Relaxed surfaces of Sc5Zn2Sb (I4/mcm)

Miller indices refer to the conventional cell with roughly a = 7.5 Å, c = 12.0 Å. A slab's termination, or an adsorbate's site, needn't be the most stable one. Unless it was free, the lattice is the bulk crystal's, which may come from another functional.

A (100) slab with SbSc13 beyond the crystal's formula (Sb12Sc68Zn22), relaxed in r2SCAN+rVV10:
102
Lattice="12.0023 0 0 0 14.9484 0 0 0 27.5228" pbc="T T F"
Sc 1.671 2.773 7.836
Sc 10.331 2.773 7.836
Sc 4.351 4.633 7.828
Sc 7.652 4.633 7.828
Sc 1.679 6.045 8.94
Sc 10.324 6.045 8.94
Zn 6.001 6.526 8.946
Sc 4.012 8.564 8.921
Sc 7.991 8.564 8.921
Sc 1.869 13.884 8.934
Sc 10.133 13.884 8.934
Zn 0 0.978 8.996
Sc 4.288 1.37 9.027
Sc 7.715 1.37 9.027
Zn 0 8.312 8.983
Sc 0 11.056 9.77
Sb 3.021 11.264 9.751
Sc 6.001 11.329 9.775
Sb 8.981 11.264 9.751
Sb 3.002 3.737 10.295
Sb 9.001 3.737 10.295
Sc 0 3.655 10.368
Sc 6.001 3.777 10.352
Zn 6.001 8.531 10.815
Zn 0 13.919 10.898
Sc 4.326 13.861 11.147
Sc 7.676 13.861 11.147
Sc 1.793 1.105 11.198
Zn 6.001 1.115 11.182
Sc 10.209 1.105 11.198
Zn 0 6.353 11.152
Sc 4.229 6.375 11.17
Sc 7.773 6.375 11.17
Sc 1.676 8.569 11.151
Sc 10.327 8.569 11.151
Sc 4.249 10.013 12.35
Sc 7.753 10.013 12.35
Sc 1.762 12.404 12.365
Sc 10.24 12.404 12.365
Zn 6.001 12.195 12.548
Zn 0 10.249 12.569
Sc 4.241 2.6 12.819
Sc 7.762 2.6 12.819
Sc 1.757 4.889 12.804
Sc 10.245 4.889 12.804
Zn 6.001 4.799 12.945
Zn 0 2.677 12.955
Sc 0 0 13.761
Sb 3.001 0 13.761
Sc 6.001 0 13.761
Sb 9.001 0 13.761
Sc 0 7.474 13.761
Sb 3.009 7.474 13.761
Sc 6.001 7.474 13.761
Sb 8.993 7.474 13.761
Zn 6.001 10.15 14.578
Zn 0 12.272 14.568
Sc 1.757 10.059 14.718
Sc 10.245 10.059 14.718
Sc 4.241 12.349 14.704
Sc 7.762 12.349 14.704
Zn 6.001 2.753 14.975
Zn 0 4.7 14.953
Sc 1.762 2.544 15.158
Sc 10.24 2.544 15.158
Sc 4.249 4.935 15.173
Sc 7.753 4.935 15.173
Sc 1.793 13.843 16.325
Zn 6.001 13.834 16.341
Sc 10.209 13.843 16.325
Sc 4.326 1.088 16.375
Sc 7.676 1.088 16.375
Sc 1.676 6.38 16.372
Sc 10.327 6.38 16.372
Zn 0 8.596 16.371
Sc 4.229 8.574 16.352
Sc 7.773 8.574 16.352
Zn 0 1.03 16.624
Zn 6.001 6.417 16.707
Sb 3.002 11.211 17.227
Sc 6.001 11.172 17.17
Sb 9.001 11.211 17.227
Sc 0 11.294 17.155
Sc 6.001 3.619 17.748
Sb 3.021 3.684 17.772
Sb 8.981 3.684 17.772
Sc 0 3.892 17.753
Zn 0 6.637 18.539
Sc 4.288 13.579 18.496
Sc 7.715 13.579 18.496
Zn 0 13.97 18.527
Sc 1.869 1.065 18.589
Sc 10.133 1.065 18.589
Sc 4.012 6.384 18.602
Sc 7.991 6.384 18.602
Zn 6.001 8.423 18.576
Sc 1.679 8.903 18.583
Sc 10.324 8.903 18.583
Sc 4.351 10.315 19.695
Sc 7.652 10.315 19.695
Sc 1.671 12.175 19.687
Sc 10.331 12.175 19.687

A (100) slab with Sb2Sc18 beyond the crystal's formula (Sb12Sc68Zn20), relaxed in r2SCAN+rVV10:
100
Lattice="12.0023 0 0 0 14.9484 0 0 0 27.5228" pbc="T T F"
Sc 1.662 2.849 7.829
Sc 10.34 2.849 7.829
Sc 4.339 4.625 7.829
Sc 7.663 4.625 7.829
Sc 4.188 8.575 8.923
Sc 7.815 8.575 8.923
Sc 1.813 13.848 8.923
Sc 10.189 13.848 8.923
Zn 0 1.012 8.969
Sc 4.262 1.376 9.013
Sc 7.741 1.376 9.013
Sc 1.74 6.098 9.013
Sc 10.263 6.098 9.013
Zn 6.001 6.462 8.969
Sb 3.001 11.211 9.738
Sb 9.002 11.211 9.738
Sc 0 11.106 9.776
Sc 6.001 11.317 9.776
Sc 0 3.709 10.346
Sb 3.001 3.737 10.307
Sb 9.002 3.737 10.307
Sc 6.001 3.765 10.346
Zn 6.001 8.519 10.931
Zn 0 13.904 10.931
Sc 1.687 8.563 11.138
Sc 10.315 8.563 11.138
Sc 4.314 13.859 11.138
Sc 7.688 13.859 11.138
Sc 1.772 1.106 11.189
Zn 6.001 1.099 11.161
Sc 10.231 1.106 11.189
Zn 0 6.375 11.161
Sc 4.23 6.368 11.189
Sc 7.773 6.368 11.189
Sc 4.234 10.033 12.373
Sc 7.768 10.033 12.373
Sc 1.767 12.39 12.373
Sc 10.236 12.39 12.373
Zn 0 10.221 12.543
Zn 6.001 12.201 12.543
Sc 4.242 2.586 12.813
Sc 7.76 2.586 12.813
Sc 1.759 4.888 12.813
Sc 10.243 4.888 12.813
Zn 0 2.682 12.942
Zn 6.001 4.792 12.942
Sc 0 0 13.761
Sb 2.998 0 13.761
Sc 6.001 0 13.761
Sb 9.004 0 13.761
Sc 0 7.474 13.761
Sb 3.003 7.474 13.761
Sc 6.001 7.474 13.761
Sb 9 7.474 13.761
Zn 6.001 10.157 14.581
Zn 0 12.266 14.581
Sc 1.759 10.06 14.709
Sc 10.243 10.06 14.709
Sc 4.242 12.362 14.709
Sc 7.76 12.362 14.709
Zn 6.001 2.747 14.98
Zn 0 4.727 14.98
Sc 1.767 2.559 15.15
Sc 10.236 2.559 15.15
Sc 4.234 4.915 15.15
Sc 7.768 4.915 15.15
Sc 4.23 8.58 16.334
Sc 7.773 8.58 16.334
Sc 1.772 13.842 16.334
Sc 10.231 13.842 16.334
Sc 4.314 1.089 16.385
Sc 7.688 1.089 16.385
Sc 1.687 6.385 16.385
Sc 10.315 6.385 16.385
Zn 0 8.573 16.361
Zn 6.001 13.85 16.361
Zn 0 1.045 16.592
Zn 6.001 6.43 16.592
Sc 0 11.24 17.177
Sb 3.001 11.211 17.216
Sc 6.001 11.183 17.177
Sb 9.002 11.211 17.216
Sc 6.001 3.631 17.747
Sc 0 3.843 17.747
Sb 3.001 3.737 17.784
Sb 9.002 3.737 17.784
Sc 1.74 8.85 18.51
Sc 10.263 8.85 18.51
Sc 4.262 13.572 18.51
Sc 7.741 13.572 18.51
Sc 1.813 1.101 18.6
Sc 10.189 1.101 18.6
Sc 4.188 6.373 18.6
Sc 7.815 6.373 18.6
Zn 6.001 8.486 18.554
Zn 0 13.936 18.554
Sc 4.339 10.324 19.693
Sc 7.663 10.324 19.693
Sc 1.662 12.099 19.693
Sc 10.34 12.099 19.693
